Relaxed crystal structures

NH4GaBr4 (I41/a), relaxed in HSE06+D3:
{"group": "I4_1/a", "origin": 2, "cell": {"a": 7.089, "c": 16.11}, "sites": [["N", "4a", 0, 0.25, 0.125], ["H", "16f", 0.0223, 0.1345, 0.1619], ["Ga", "4b", 0, 0.25, 0.625], ["Br", "16f", 0.1377, 0.4893, 0.7045]]}

GaNH2 (P3m1), relaxed in HSE06+D3:
{"group": "P3m1", "cell": {"a": 3.179, "c": 4.555}, "sites": [["Ga", "1b", "1/3", "2/3", 0.5], ["H", "1b", "1/3", "2/3", 0.8442], ["N", "1c", "2/3", "1/3", 0.3602], ["H", "1c", "2/3", "1/3", 0.1369]]}

Ga(NH3)H3 (R3m), relaxed in HSE06+D3:
{"group": "R3m", "cell": {"a": 6.325, "c": 6.655}, "sites": [["N", "3a", 0, 0, 0], ["H", "9b", 0.0861, 0.9139, 0.0578], ["H", "9b", 0.1931, 0.8069, 0.3082], ["Ga", "3a", 0, 0, 0.6916]]}

Ga(NH3)H3 (R3m), relaxed in r2SCAN+rVV10:
{"group": "R3m", "cell": {"a": 6.145, "c": 7.01}, "sites": [["N", "3a", 0, 0, 0], ["H", "9b", 0.0889, 0.9111, 0.0542], ["H", "9b", 0.1893, 0.8107, 0.327], ["Ga", "3a", 0, 0, 0.7077]]}

NH4GaH3Br (P63mc), relaxed in HSE06+D3:
{"group": "P6_3mc", "cell": {"a": 5.568, "c": 10.28}, "sites": [["N", "2b", "1/3", "2/3", 0], ["H", "2b", "1/3", "2/3", 0.0992], ["H", "6c", 0.4343, 0.5657, 0.9667], ["Br", "2b", "1/3", "2/3", 0.3974], ["Ga", "2b", "1/3", "2/3", 0.648], ["H", "6c", 0.1731, 0.8269, 0.6714]]}

NH4GaHBr3 (P213), relaxed in HSE06+D3:
{"group": "P2_13", "cell": {"a": 9.306}, "sites": [["N", "4a", 0.0221, 0.0221, 0.0221], ["H", "4a", 0.0854, 0.0854, 0.0854], ["H", "12b", 0.9206, 0.0658, 0.0164], ["Ga", "4a", 0.4316, 0.4316, 0.4316], ["H", "4a", 0.3361, 0.3361, 0.3361], ["Br", "12b", 0.3142, 0.6444, 0.5095]]}

Ga(NH3)H3 (Pmn21), relaxed in HSE06+D3:
{"group": "Pmn2_1", "cell": {"a": 5.382, "b": 5.681, "c": 5.682}, "sites": [["Ga", "2a", 0, 0.197, 0], ["N", "2a", 0, 0.253, 0.3528], ["H", "2a", 0, 0.4277, 0.3925], ["H", "4b", 0.154, 0.1809, 0.4282], ["H", "2a", 0, 0.9178, 0.9844], ["H", "4b", 0.2492, 0.3079, 0.9118]]}

Ga(NH3)H3 (P-3), relaxed in HSE06+D3:
{"group": "P-3", "cell": {"a": 6.449, "c": 5.534}, "sites": [["Ga", "2d", "1/3", "2/3", 0.2971], ["N", "2d", "1/3", "2/3", 0.6659], ["H", "6g", 0.3484, 0.8214, 0.7315], ["H", "6g", 0.597, 0.8638, 0.2313]]}

GaBr3 (P21/c), relaxed in HSE06+D3:
{"group": "P2_1/c", "cell": {"a": 8.792, "b": 5.516, "c": 10.884, "beta": 107.75}, "sites": [["Ga", "4e", 0.2016, -0.0016, 0.0497], ["Br", "4e", 0.0008, 0.2271, 0.8835], ["Br", "4e", 0.3298, 0.7438, 0.9513], ["Br", "4e", 0.3307, 0.2515, 0.2117]]}

Ga(NH3)H3 (Cmc21), relaxed in HSE06+D3:
{"group": "Cmc2_1", "cell": {"a": 6.229, "b": 5.957, "c": 8.339}, "sites": [["Ga", "4a", 0, 0.171, 0], ["N", "4a", 0, 0.4392, 0.154], ["H", "4a", 0, 0.5902, 0.0972], ["H", "8b", 0.1313, 0.4349, 0.2267], ["H", "4a", 0, 0.9688, 0.1212], ["H", "8b", 0.214, 0.2072, 0.9035]]}

Ga(NH3)H3 (P21/m), relaxed in HSE06+D3:
{"group": "P2_1/m", "cell": {"a": 5.548, "b": 5.643, "c": 5.496, "beta": 107.1}, "sites": [["Ga", "2e", 0.6402, 0.25, 0.8028], ["N", "2e", 0.8073, 0.25, 0.1868], ["H", "2e", 0.3502, 0.25, 0.7842], ["H", "4f", 0.734, 0.4866, 0.7112], ["H", "2e", 0.9987, 0.25, 0.2311], ["H", "4f", 0.7564, 0.3961, 0.2683]]}
